Relaxed point defects in Sr2Zr7O16 (R-3)

Each is one defect in a periodic cell, named by the atoms that it adds and removes. Nearby atoms may have rearranged, and its site needn't be the most stable one. Unless it was free, the lattice is the bulk crystal's, which may come from another functional.

One Zr vacancy (O48Sr6Zr20, charge -4), loosely relaxed in r2SCAN:
74
Lattice="-3.2086 -1.8525 -8.9444 9.6257 -5.5574 0 0 -11.1148 0" pbc="T T T"
Zr 3.199 -12.959 -8.939
Sr -0.019 -11.115 -8.918
Sr 3.213 -9.259 -8.931
O 0.906 -8.981 -7.872
O 4.062 -14.494 -7.804
O 1.406 -12.934 -7.819
O 4.122 -11.421 -7.819
O 4.617 -7.495 -7.779
O -1.766 -7.339 -7.812
O 0.921 -5.884 -7.838
O -2.319 -3.467 -7.8
O -2.214 -11.493 -7.708
O 6.41 -14.8 -6.375
O 3.199 -9.289 -6.35
O 3.219 -5.554 -6.423
O 0.021 -3.729 -6.441
O 0.034 -11.13 -6.328
O 6.415 -11.139 -6.349
Zr 1.149 -9.466 -5.852
Zr 4.024 -7.404 -5.857
Zr 1.223 -5.353 -5.878
Zr -2.011 -3.935 -5.867
Zr 4.397 -15.049 -5.85
Zr 0.83 -12.974 -5.843
Zr 7.311 -12.985 -5.791
Zr 4.412 -10.93 -5.844
Zr -1.961 -10.832 -5.764
O -0.89 -8.905 -5.518
O 2.227 -14.512 -5.306
O 4.979 -13.057 -5.264
O 2.401 -11.473 -5.312
O 5.454 -8.941 -5.286
O 1.821 -7.438 -5.344
O -0.81 -5.792 -5.295
O 5.543 -5.782 -5.315
O -1.318 -1.977 -5.3
O 1.221 -9.541 -3.806
O 7.682 -16.752 -3.721
O 0.843 -12.73 -3.656
O 7.08 -12.393 -3.733
O 4.522 -10.973 -3.687
O 7.37 -9.513 -3.665
O 4.044 -7.219 -3.691
O 1.459 -5.481 -3.724
O 4.11 -4.099 -3.724
Zr 5.283 -13.194 -3.086
Zr 2.402 -11.099 -3.098
Zr 5.203 -9.016 -3.082
Zr 1.933 -7.641 -3.104
Zr 8.379 -7.602 -3.094
Zr -0.873 -5.664 -3.085
Zr 5.634 -5.523 -3.107
Zr 2.019 -3.501 -3.102
O 6.3 -14.806 -2.565
O 3.234 -12.986 -2.619
O 0.041 -7.34 -2.561
O -0.001 -3.749 -2.585
O 6.376 -7.42 -2.508
O 3.224 -9.247 -2.421
O 5.483 -12.611 -1.114
O 1.786 -11.162 -1.142
O 8.173 -11.121 -1.107
O 5.554 -9.563 -1.119
O 2.304 -7.081 -1.124
O 8.72 -7.105 -1.135
O 4.99 -5.59 -1.131
O 2.34 -3.992 -1.144
O 8.746 -15.07 -0.784
Sr 6.471 -14.809 -0.104
Zr 9.599 -16.594 -0.006
Sr 9.608 -12.981 -0.045
Zr 3.215 -5.577 -0.008
Sr 0 -3.709 -0.012
Sr 3.2 -1.857 -0.013

One Zr vacancy (O48Sr6Zr20, charge -3, atomic moments summing to 0.8 μB), loosely relaxed in r2SCAN:
74
Lattice="-3.2086 -1.8525 -8.9444 9.6257 -5.5574 0 0 -11.1148 0" pbc="T T T"
Zr 3.193 -12.954 -8.943
Sr -0.035 -11.105 -8.933
Sr 3.2 -9.256 -8.933
Zr -3.157 -1.945 -8.895
O 0.9 -8.983 -7.875
O 4.065 -14.493 -7.808
O 1.399 -12.94 -7.827
O -2.32 -11.479 -7.776
O 4.127 -11.417 -7.827
O 4.649 -7.458 -7.803
O -1.769 -7.339 -7.81
O 0.93 -5.878 -7.836
O -2.31 -3.472 -7.809
O 6.412 -14.799 -6.375
O 0 -11.14 -6.365
O 6.421 -11.131 -6.361
O 3.204 -9.28 -6.359
O 3.222 -5.557 -6.414
O 0.007 -3.733 -6.43
Zr 4.396 -15.042 -5.854
Zr 0.83 -12.974 -5.855
Zr 4.412 -10.929 -5.854
Zr 1.14 -9.469 -5.863
Zr 4.028 -7.402 -5.854
Zr 1.225 -5.358 -5.868
Zr 7.309 -12.982 -5.783
Zr -1.97 -10.823 -5.757
Zr -2.005 -3.964 -5.822
O -0.898 -8.915 -5.506
O 2.224 -14.52 -5.301
O 4.99 -13.054 -5.267
O 2.388 -11.467 -5.326
O 5.462 -8.939 -5.293
O 1.816 -7.445 -5.341
O -0.812 -5.8 -5.286
O 5.548 -5.774 -5.301
O -1.339 -1.972 -5.308
O 1.21 -9.55 -3.812
O 7.691 -16.732 -3.727
O 0.837 -12.725 -3.668
O 7.082 -12.393 -3.727
O 4.518 -10.973 -3.698
O 7.377 -9.517 -3.678
O 4.045 -7.222 -3.695
O 1.447 -5.491 -3.71
O 4.136 -4.078 -3.714
Zr 5.288 -13.202 -3.082
Zr 2.403 -11.107 -3.119
Zr 5.192 -9.016 -3.08
Zr 1.925 -7.645 -3.104
Zr 8.381 -7.607 -3.119
Zr -0.869 -5.679 -3.078
Zr 5.636 -5.516 -3.089
Zr 2.017 -3.501 -3.099
O 3.232 -12.986 -2.619
O -0.007 -3.739 -2.587
O 6.335 -14.805 -2.526
O 0.028 -7.364 -2.538
O 6.388 -7.42 -2.522
O 3.211 -9.255 -2.429
O 5.482 -12.616 -1.109
O 1.77 -11.182 -1.139
O 8.178 -11.11 -1.103
O 5.545 -9.556 -1.12
O 2.301 -7.072 -1.125
O 8.729 -7.083 -1.136
O 4.995 -5.583 -1.12
O 2.338 -3.994 -1.142
O 8.809 -15.02 -0.792
Sr 6.43 -14.797 -0.062
Sr 0.014 -7.324 -0.013
Zr 3.219 -5.575 -0.009
Sr 0.005 -3.724 -0.023
Sr 3.224 -1.876 -0.018

One interstitial Sr atom (O48Sr7Zr21, charge +2), loosely relaxed in r2SCAN:
76
Lattice="-3.2086 -1.8525 -8.9444 9.6257 -5.5574 0 0 -11.1148 0" pbc="T T T"
Sr 6.426 -14.795 -8.913
Zr -0.022 -7.358 -8.921
Sr 3.18 -5.551 -8.934
Sr -0.018 -3.701 -8.942
Zr -3.198 -1.855 -8.928
O 4.12 -14.597 -7.852
O 1.478 -13.078 -7.777
O -2.311 -11.444 -7.805
O -1.808 -7.358 -7.806
O 4.657 -7.36 -7.801
O 0.914 -5.844 -7.817
O -2.359 -3.395 -7.803
O 4.201 -11.571 -7.749
Sr 2.027 -10.867 -7.744
O 0.773 -8.836 -7.71
O 6.427 -14.824 -6.37
O 0.025 -11.103 -6.356
O 3.187 -9.259 -6.379
O -0.037 -3.718 -6.385
O 6.437 -11.096 -6.342
O 3.21 -5.566 -6.35
Zr 4.397 -15.052 -5.859
Zr 7.232 -12.94 -5.854
Zr 1.201 -5.33 -5.865
Zr -2.038 -3.911 -5.852
Zr 0.785 -13.024 -5.808
Zr -2.008 -10.922 -5.846
Zr 4.479 -10.898 -5.78
Zr 4.047 -7.411 -5.847
Zr 0.998 -9.263 -5.676
O 2.216 -14.524 -5.277
O 5.038 -13.038 -5.279
O 2.393 -11.391 -5.297
O -0.833 -5.817 -5.271
O 5.574 -5.809 -5.292
O -1.396 -1.916 -5.272
O -0.994 -8.913 -5.241
O 5.443 -8.943 -5.25
O 1.805 -7.431 -5.245
O 7.802 -16.579 -3.678
O 0.845 -12.73 -3.677
O 7.385 -9.576 -3.662
O 4.058 -7.151 -3.662
O 1.402 -5.475 -3.656
O 4.178 -4.016 -3.698
O 7.25 -12.724 -3.649
O 4.625 -11.048 -3.647
O 0.938 -9.571 -3.619
Zr 5.213 -13.201 -3.121
Zr 2.377 -11.156 -3.144
Zr 5.246 -9.046 -3.06
Zr 8.434 -7.621 -3.108
Zr 2.026 -7.544 -3.057
Zr -0.809 -5.575 -3.131
Zr 5.564 -5.557 -3.126
Zr 2.021 -3.493 -3.07
Zr 8.409 -14.602 -3.017
O 3.215 -12.965 -2.598
O 3.197 -9.266 -2.603
O 0.006 -7.405 -2.594
O 6.429 -7.393 -2.597
O -0.009 -3.706 -2.562
O 6.393 -14.831 -2.533
O 1.743 -11.15 -1.178
O 8.741 -7.05 -1.168
O 4.951 -5.572 -1.161
O 8.741 -15.095 -1.094
O 5.502 -12.697 -1.141
O 8.242 -11.173 -1.147
O 5.569 -9.567 -1.092
O 2.286 -7.076 -1.118
O 2.321 -3.974 -1.125
Sr 2.864 -9.278 -0.206
Sr 6.588 -7.06 -0.185
Zr 6.532 -11.311 -0.112
Sr 9.62 -9.256 -0.003

One interstitial Sr atom (O48Sr7Zr21, charge +1, atomic moments summing to 0.8 μB), loosely relaxed in r2SCAN:
76
Lattice="-3.2086 -1.8525 -8.9444 9.6257 -5.5574 0 0 -11.1148 0" pbc="T T T"
Sr 6.411 -14.789 -8.923
Zr -3.203 -12.96 -8.931
Sr 6.412 -11.11 -8.943
Zr -0.017 -7.374 -8.924
Sr -0.017 -3.703 -8.943
O 4.119 -14.59 -7.855
O 1.475 -13.138 -7.774
O -2.316 -11.434 -7.81
O 0.79 -8.861 -7.784
O -1.805 -7.36 -7.809
O 4.65 -7.345 -7.811
O 0.916 -5.852 -7.817
O -2.363 -3.391 -7.798
O 4.233 -11.59 -7.737
Sr 2.03 -10.909 -7.663
O 6.416 -14.825 -6.394
O 0.003 -11.142 -6.358
O 3.243 -9.258 -6.41
O 3.218 -5.552 -6.365
O -0.045 -3.736 -6.376
O 6.45 -11.1 -6.335
Zr 4.398 -15.045 -5.869
Zr 7.242 -12.958 -5.851
Zr 1.211 -5.346 -5.864
Zr 0.77 -13.035 -5.806
Zr -2.003 -10.914 -5.846
Zr 4.493 -10.89 -5.781
Zr 4.044 -7.407 -5.849
Zr -2.038 -3.914 -5.846
Zr 1.042 -9.308 -5.7
O 2.211 -14.525 -5.271
O 5.043 -13.037 -5.277
O 2.394 -11.376 -5.279
O 1.859 -7.42 -5.263
O -0.824 -5.835 -5.267
O 5.575 -5.798 -5.288
O -1.411 -1.925 -5.263
O -1.023 -8.939 -5.239
O 5.456 -8.933 -5.244
O 7.801 -16.59 -3.672
O 0.837 -12.725 -3.67
O 7.388 -9.575 -3.658
O 4.061 -7.148 -3.657
O 1.394 -5.474 -3.656
O 4.176 -4.011 -3.696
O 7.248 -12.716 -3.649
O 4.628 -11.037 -3.645
O 0.927 -9.569 -3.578
Zr 5.21 -13.194 -3.116
Zr 2.365 -11.138 -3.149
Zr 5.239 -9.036 -3.056
Zr 2.009 -7.56 -3.083
Zr 8.429 -7.616 -3.097
Zr -0.814 -5.569 -3.125
Zr 5.567 -5.553 -3.127
Zr 2.022 -3.488 -3.069
Zr 8.422 -14.598 -3.038
O 3.209 -12.958 -2.598
O 3.197 -9.258 -2.595
O -0.003 -7.397 -2.589
O 6.425 -7.389 -2.589
O -0.007 -3.7 -2.558
O 6.399 -14.827 -2.549
O 5.502 -12.692 -1.151
O 8.232 -11.16 -1.153
O 1.747 -11.145 -1.164
O 8.73 -7.056 -1.154
O 4.956 -5.552 -1.167
O 8.737 -15.093 -1.1
O 5.556 -9.549 -1.097
O 2.271 -7.065 -1.141
O 2.319 -3.97 -1.128
Sr 2.879 -9.244 -0.2
Sr 6.55 -7.074 -0.162
Zr 6.509 -11.281 -0.099
Sr 6.391 -14.8 0.001

One interstitial Zr atom (O48Sr6Zr22, charge +4), loosely relaxed in r2SCAN:
76
Lattice="-3.2086 -1.8525 -8.9444 9.6257 -5.5574 0 0 -11.1148 0" pbc="T T T"
Sr 6.412 -14.795 -8.889
Zr -0.003 -7.405 -8.914
O 4.067 -14.52 -7.807
O 1.439 -12.937 -7.82
O 4.12 -11.427 -7.83
O 0.87 -8.966 -7.791
O -1.782 -7.381 -7.794
O 0.915 -5.888 -7.789
O -2.4 -3.305 -7.756
O -2.351 -11.542 -7.735
O 4.735 -7.394 -7.74
Zr 6.389 -7.415 -6.599
O -0.003 -11.109 -6.354
O 6.43 -11.115 -6.384
O 3.189 -9.252 -6.365
O 3.199 -5.568 -6.355
O 0.005 -3.718 -6.384
O 6.429 -14.817 -6.349
Zr 4.355 -14.983 -5.871
Zr 0.901 -12.965 -5.888
Zr 7.228 -12.955 -5.868
Zr 4.389 -10.951 -5.91
Zr 1.184 -9.477 -5.863
Zr 1.2 -5.344 -5.852
Zr -1.848 -10.658 -5.713
Zr 3.711 -7.391 -5.694
Zr -1.87 -4.2 -5.745
O 2.251 -14.505 -5.291
O 5.016 -13.022 -5.304
O 2.372 -11.379 -5.317
O -0.925 -8.864 -5.26
O 5.478 -8.852 -5.342
O -0.804 -5.883 -5.261
O 5.645 -5.893 -5.332
O -1.501 -1.954 -5.348
O 1.715 -7.478 -5.241
O 7.862 -16.554 -3.686
O 0.809 -12.717 -3.708
O 7.269 -12.712 -3.666
O 4.614 -11.017 -3.724
O 7.415 -9.632 -3.714
O 3.993 -7.154 -3.675
O 4.196 -4.042 -3.698
O 0.96 -9.587 -3.644
O 1.39 -5.496 -3.644
Zr 2.424 -11.127 -3.18
Zr 8.426 -7.66 -3.158
Zr 8.426 -14.52 -3.086
Zr 5.227 -13.165 -3.087
Zr 5.223 -9.074 -3.059
Zr 2.037 -3.512 -3.07
Zr 1.986 -7.624 -2.981
Zr -0.798 -5.585 -3.009
Zr 5.56 -5.547 -3.044
O 6.424 -7.415 -2.685
O 6.423 -14.819 -2.551
O 3.212 -12.963 -2.633
O 3.216 -9.275 -2.551
O -0.006 -3.696 -2.552
O -0.005 -7.412 -2.507
O 1.83 -11.158 -1.18
O 8.665 -7.113 -1.19
O 8.726 -15.07 -1.127
O 5.507 -12.633 -1.147
O 8.225 -11.132 -1.097
O 5.567 -9.543 -1.148
O 2.289 -7.118 -1.074
O 4.997 -5.605 -1.133
O 2.353 -4.002 -1.129
Zr 0.014 -11.122 -0.458
Sr 3.249 -12.98 -0.021
Zr 6.42 -11.122 -0.016
Sr 3.239 -9.266 -0.002
Sr 6.391 -7.422 -0.004
Sr 0.005 -3.722 -0.019
Sr 6.386 -3.693 -0.002

One interstitial Zr atom (O48Sr6Zr22, charge +3, atomic moments summing to 0.8 μB), loosely relaxed in r2SCAN:
76
Lattice="-3.2086 -1.8525 -8.9444 9.6257 -5.5574 0 0 -11.1148 0" pbc="T T T"
Sr 6.417 -14.799 -8.889
Zr -0.002 -7.405 -8.916
O 4.068 -14.519 -7.806
O 1.44 -12.935 -7.816
O 4.119 -11.431 -7.824
O 0.867 -8.962 -7.788
O -1.777 -7.379 -7.79
O 0.914 -5.891 -7.788
O -2.341 -3.403 -7.763
O -2.296 -11.445 -7.74
O 4.626 -7.396 -7.744
Zr 6.399 -7.411 -6.714
O 6.424 -11.128 -6.364
O 3.178 -9.266 -6.352
O 0.018 -3.721 -6.365
O 6.426 -14.8 -6.341
O 0.009 -11.107 -6.337
O 3.191 -5.557 -6.345
Zr 4.361 -14.991 -5.868
Zr 0.896 -12.961 -5.877
Zr 7.234 -12.953 -5.857
Zr 4.389 -10.948 -5.897
Zr 1.182 -9.478 -5.852
Zr 1.204 -5.346 -5.845
Zr -1.885 -4.172 -5.758
Zr -1.866 -10.677 -5.728
Zr 3.744 -7.396 -5.723
O 5.476 -8.862 -5.361
O 5.634 -5.88 -5.354
O -1.498 -1.949 -5.358
O 2.256 -14.498 -5.284
O 5.01 -13.026 -5.29
O 2.373 -11.388 -5.302
O -0.928 -8.876 -5.258
O -0.81 -5.871 -5.26
O 1.731 -7.477 -5.246
O 7.852 -16.562 -3.681
O 0.813 -12.723 -3.699
O 7.271 -12.716 -3.658
O 4.612 -11.019 -3.713
O 7.406 -9.625 -3.702
O 4.004 -7.15 -3.678
O 4.191 -4.047 -3.696
O 0.967 -9.583 -3.641
O 1.396 -5.495 -3.647
Zr 8.428 -14.537 -3.066
Zr 5.226 -13.168 -3.09
Zr 2.42 -11.123 -3.149
Zr 5.233 -9.07 -3.078
Zr 8.424 -7.648 -3.146
Zr 5.561 -5.557 -3.066
Zr 2.035 -3.509 -3.074
Zr 1.991 -7.62 -2.995
Zr -0.804 -5.582 -3.017
O 6.416 -7.414 -2.676
O 6.413 -14.822 -2.558
O 3.216 -12.969 -2.629
O 3.224 -9.263 -2.557
O -0.004 -3.703 -2.56
O 0.001 -7.407 -2.524
O 1.872 -11.153 -1.166
O 5.569 -9.55 -1.156
O 8.644 -7.153 -1.182
O 8.703 -15.034 -1.117
O 5.506 -12.633 -1.146
O 8.221 -11.135 -1.102
O 2.289 -7.11 -1.084
O 4.988 -5.606 -1.143
O 2.352 -4.003 -1.131
Zr 0.008 -11.124 -0.446
Sr 3.239 -12.979 -0.008
Zr 6.418 -11.121 -0.017
Sr 3.232 -9.264 0
Sr 6.393 -7.421 -0.002
Sr 0.005 -3.718 -0.015
Sr 6.39 -3.697 -0.001

O in place of one Sr atom (O49Sr5Zr21, charge -4), loosely relaxed in r2SCAN:
75
Lattice="-3.2086 -1.8525 -8.9444 9.6257 -5.5574 0 0 -11.1148 0" pbc="T T T"
Zr 6.415 -7.419 -8.859
O -2.168 -11.237 -8.08
O 4.46 -7.418 -8.067
O -2.254 -3.646 -8.035
O 4.03 -14.637 -7.853
O -1.916 -7.365 -7.877
O 0.86 -5.899 -7.854
O 1.389 -12.953 -7.829
O 0.653 -8.916 -7.778
O 4.085 -11.63 -7.74
O 6.463 -7.425 -6.604
O 6.408 -14.893 -6.429
O -0.049 -3.726 -6.436
O -0.084 -11.135 -6.339
O 6.368 -11.095 -6.347
O 3.179 -5.677 -6.345
O 3.149 -9.19 -6.241
Zr 4.369 -7.437 -6.083
Zr 7.457 -16.761 -6.037
Zr -2.151 -3.78 -6.002
Zr 4.335 -15.065 -5.882
Zr 7.208 -12.985 -5.896
Zr 4.311 -10.925 -5.866
Zr 1.088 -9.419 -5.892
Zr 1.145 -5.42 -5.888
Zr 0.828 -12.97 -5.848
O 2.214 -14.535 -5.323
O 4.996 -13.093 -5.306
O 2.317 -11.417 -5.307
O -0.972 -8.815 -5.26
O 1.471 -7.464 -5.252
O -0.887 -5.828 -5.307
O 5.358 -9.114 -5.215
O 5.452 -5.664 -5.219
O -1.205 -1.989 -5.171
O 7.765 -16.627 -3.754
O 4.009 -7.197 -3.754
O 7.177 -12.716 -3.678
O 4.51 -11.108 -3.669
O 0.934 -9.636 -3.679
O 7.328 -9.598 -3.699
O 1.363 -5.466 -3.689
O 4.109 -3.999 -3.662
O 0.882 -12.763 -3.637
Zr 1.982 -7.624 -3.192
Zr -0.903 -5.579 -3.177
Zr 8.413 -14.655 -3.146
Zr 5.173 -13.211 -3.107
Zr 2.343 -11.144 -3.063
Zr 5.209 -9.071 -3.099
Zr 5.519 -5.602 -3.094
Zr 1.974 -3.498 -3.085
Zr 8.394 -7.603 -3.045
O -0.047 -7.421 -2.655
O 6.39 -14.861 -2.594
O 3.183 -12.994 -2.566
O 3.17 -9.255 -2.576
O 6.371 -7.423 -2.636
O -0.069 -3.741 -2.581
O 4.772 -5.496 -1.251
O 8.759 -15.152 -1.185
O 8.127 -11.182 -1.188
O 5.506 -9.759 -1.237
O 2.237 -7.055 -1.218
O 8.879 -7.002 -1.228
O 5.473 -12.736 -1.144
O 1.821 -11.135 -1.117
O 2.225 -3.983 -1.141
Sr 9.585 -12.969 -0.077
Sr 6.33 -3.842 -0.065
Zr 6.378 -11.158 -0.027
Sr 9.454 -9.261 -0.048
Sr 3.316 -9.179 -0.048
Zr 3.123 -5.571 -0.041
Sr 3.203 -1.888 -0.023

O in place of one Sr atom (O49Sr5Zr21, charge -1, atomic moments summing to 0.9 μB), loosely relaxed in r2SCAN:
75
Lattice="-3.2086 -1.8525 -8.9444 9.6257 -5.5574 0 0 -11.1148 0" pbc="T T T"
Sr 0.003 -14.792 -8.935
O 1.732 -9.525 -8.044
O 4.08 -14.623 -7.843
O 1.408 -12.964 -7.838
O -2.217 -11.41 -7.845
O -1.798 -7.352 -7.842
O 0.874 -5.885 -7.844
O -2.327 -3.405 -7.823
O 4.109 -11.617 -7.719
O 0.705 -8.708 -7.672
O 4.786 -7.299 -7.734
O 6.44 -14.816 -6.429
O 0.037 -11.073 -6.403
O 6.419 -11.105 -6.362
O 0.004 -3.721 -6.39
O 3.189 -5.587 -6.34
O 3.251 -9.251 -6.159
Zr 4.406 -15.049 -5.888
Zr 0.825 -12.954 -5.893
Zr 7.258 -12.953 -5.877
Zr -1.985 -10.895 -5.887
Zr 4.408 -10.941 -5.867
Zr 4.105 -7.405 -5.862
Zr 1.19 -5.385 -5.877
Zr -2.03 -3.91 -5.865
Zr 1.24 -9.544 -5.722
O 2.241 -14.493 -5.32
O 5.062 -13.071 -5.282
O 2.361 -11.406 -5.274
O -0.958 -8.953 -5.276
O 5.536 -8.902 -5.275
O 1.741 -7.491 -5.268
O -0.847 -5.82 -5.286
O 5.597 -5.766 -5.286
O -1.359 -1.906 -5.311
O 7.859 -16.602 -3.694
O 0.874 -12.738 -3.697
O 7.267 -12.735 -3.661
O 4.592 -11.07 -3.69
O 0.991 -9.623 -3.663
O 7.389 -9.609 -3.679
O 4.048 -7.119 -3.688
O 1.409 -5.462 -3.677
O 4.166 -4.006 -3.687
Zr 1.99 -3.437 -3.172
Zr 8.438 -14.615 -3.092
Zr 5.232 -13.21 -3.082
Zr 2.436 -11.142 -3.076
Zr 5.292 -9.062 -3.082
Zr 2.037 -7.586 -3.113
Zr 8.416 -7.574 -3.084
Zr -0.831 -5.57 -3.096
Zr 5.568 -5.598 -3.09
O 6.437 -14.858 -2.579
O 3.221 -12.983 -2.592
O 3.227 -9.236 -2.604
O 0.029 -7.42 -2.62
O 6.421 -7.408 -2.618
O -0.022 -3.701 -2.601
O 5.543 -9.774 -1.244
O 8.862 -6.998 -1.233
O 4.807 -5.47 -1.234
O 8.778 -15.101 -1.145
O 5.503 -12.747 -1.122
O 8.21 -11.162 -1.144
O 1.857 -11.117 -1.136
O 2.309 -7.066 -1.133
O 2.192 -3.857 -1.142
Zr 3.074 -5.354 -0.195
Sr 3.262 -9.313 -0.093
Zr 6.417 -11.155 -0.01
Zr 0.013 -11.109 -0.006
Sr 9.44 -9.16 -0.018
Sr 0.002 -7.41 -0.004
Sr 6.419 -3.867 -0.011

O in place of one Sr atom (O49Sr5Zr21, charge -3, atomic moments summing to 0.8 μB), loosely relaxed in r2SCAN:
75
Lattice="-3.2086 -1.8525 -8.9444 9.6257 -5.5574 0 0 -11.1148 0" pbc="T T T"
Zr 6.473 -18.429 -8.778
O -2.124 -11.183 -8.07
O 4.482 -7.498 -8.11
O -2.279 -3.62 -8.06
O 4.014 -14.646 -7.854
O -1.907 -7.362 -7.864
O 0.868 -5.891 -7.855
O 1.376 -12.963 -7.841
O 0.652 -8.906 -7.761
O 4.082 -11.65 -7.734
O 6.464 -7.351 -6.6
O 6.381 -14.87 -6.472
O 6.373 -11.091 -6.361
O 3.199 -5.703 -6.363
O -0.062 -3.737 -6.435
O -0.062 -11.14 -6.339
O 3.161 -9.198 -6.237
Zr 4.376 -7.447 -6.09
Zr -2.139 -11.066 -6.011
Zr -2.164 -3.769 -6.046
Zr 4.322 -15.057 -5.881
Zr 0.84 -12.978 -5.871
Zr 7.205 -12.979 -5.892
Zr 4.318 -10.937 -5.867
Zr 1.106 -9.429 -5.89
Zr 1.144 -5.43 -5.893
O 2.208 -14.55 -5.326
O 5.007 -13.091 -5.295
O 2.319 -11.426 -5.288
O -1.042 -8.919 -5.264
O -0.879 -5.868 -5.313
O 5.375 -9.112 -5.228
O 1.476 -7.472 -5.245
O 5.462 -5.62 -5.199
O -1.204 -1.986 -5.205
O 4.034 -7.224 -3.769
O 7.77 -16.659 -3.734
O 7.189 -12.711 -3.673
O 4.516 -11.1 -3.671
O 0.926 -9.634 -3.678
O 7.358 -9.573 -3.741
O 1.333 -5.456 -3.68
O 0.853 -12.766 -3.622
O 4.099 -3.994 -3.643
Zr 8.347 -7.666 -3.179
Zr 1.979 -7.628 -3.186
Zr -0.899 -5.588 -3.176
Zr 8.421 -14.666 -3.126
Zr 5.171 -13.213 -3.1
Zr 2.335 -11.146 -3.078
Zr 5.191 -9.08 -3.099
Zr 5.528 -5.604 -3.084
Zr 1.972 -3.498 -3.071
O -0.046 -7.43 -2.654
O 6.401 -14.866 -2.607
O 3.174 -12.982 -2.567
O 3.16 -9.263 -2.563
O 6.393 -7.439 -2.595
O -0.089 -3.709 -2.537
O 5.508 -9.771 -1.25
O 8.125 -11.188 -1.196
O 2.245 -7.043 -1.227
O 8.838 -6.98 -1.202
O 4.772 -5.497 -1.248
O 8.761 -15.14 -1.144
O 5.468 -12.752 -1.142
O 1.751 -11.156 -1.129
O 2.218 -3.98 -1.135
Sr 9.587 -12.941 -0.081
Sr 6.339 -3.857 -0.066
Zr 6.378 -11.173 -0.03
Sr 9.453 -9.301 -0.015
Sr 3.353 -9.154 -0.043
Zr 3.126 -5.564 -0.035
Sr 3.2 -1.893 -0.027

O in place of one Sr atom (O49Sr5Zr21, charge +1, atomic moments summing to 0.9 μB), loosely relaxed in r2SCAN:
75
Lattice="-3.2086 -1.8525 -8.9444 9.6257 -5.5574 0 0 -11.1148 0" pbc="T T T"
Zr 3.188 -12.993 -8.943
O 2.145 -8.686 -8.938
Zr -0.346 -7.213 -8.932
Sr 3.264 -5.619 -8.888
Sr -0.016 -3.687 -8.915
O 1.105 -8.858 -8.057
O -2.217 -11.378 -7.873
O 4.075 -14.611 -7.816
O 1.393 -12.986 -7.827
O -1.927 -7.353 -7.813
O 0.88 -5.964 -7.829
O -2.349 -3.408 -7.812
O 4.099 -11.664 -7.676
O 4.776 -7.275 -7.73
O 0.082 -11.029 -6.483
O 6.418 -14.807 -6.386
O 0.004 -3.75 -6.372
O 6.394 -11.117 -6.326
O 3.179 -9.286 -6.346
O 3.179 -5.585 -6.304
Zr 4.372 -15.024 -5.878
Zr 0.823 -12.958 -5.888
Zr -1.946 -10.869 -5.949
Zr 4.053 -7.457 -5.891
Zr -2.04 -3.918 -5.862
Zr 7.188 -12.952 -5.768
Zr 4.374 -10.931 -5.839
Zr 1.18 -5.396 -5.84
Zr 1.239 -9.534 -5.683
O 2.246 -14.483 -5.294
O -0.923 -8.926 -5.339
O 5.454 -8.941 -5.273
O 1.772 -7.51 -5.252
O -0.879 -5.845 -5.262
O 5.616 -5.787 -5.314
O -1.343 -1.885 -5.348
O 5.033 -13.082 -5.21
O 2.337 -11.373 -5.237
O 7.829 -16.582 -3.754
O 0.866 -12.748 -3.688
O 0.963 -9.628 -3.651
O 7.389 -9.587 -3.682
O 4.064 -7.106 -3.678
O 1.383 -5.469 -3.682
O 7.253 -12.828 -3.614
O 4.584 -11.077 -3.641
O 4.151 -4.084 -3.614
Zr 5.65 -5.643 -3.286
Zr 1.985 -3.451 -3.162
Zr 8.427 -14.639 -3.063
Zr 5.275 -9.072 -3.07
Zr 2.031 -7.566 -3.091
Zr 8.439 -7.59 -3.095
Zr -0.84 -5.567 -3.076
Zr 5.205 -13.263 -3.02
Zr 2.427 -11.146 -3.05
O 3.201 -13.004 -2.564
O 3.208 -9.22 -2.604
O 0.026 -7.423 -2.605
O 6.426 -7.393 -2.632
O -0.018 -3.711 -2.558
O 6.376 -14.961 -2.468
O 8.85 -6.972 -1.251
O 5.534 -9.711 -1.199
O 8.766 -15.092 -1.139
O 5.489 -12.752 -1.091
O 8.178 -11.165 -1.141
O 1.86 -11.117 -1.113
O 2.329 -7.021 -1.105
O 2.24 -3.914 -1.123
O 4.998 -5.85 -0.879
Sr 3.288 -9.292 -0.085
Sr 9.581 -12.978 0
Zr 0.018 -11.107 -0.005
Sr 9.35 -9.121 -0.002
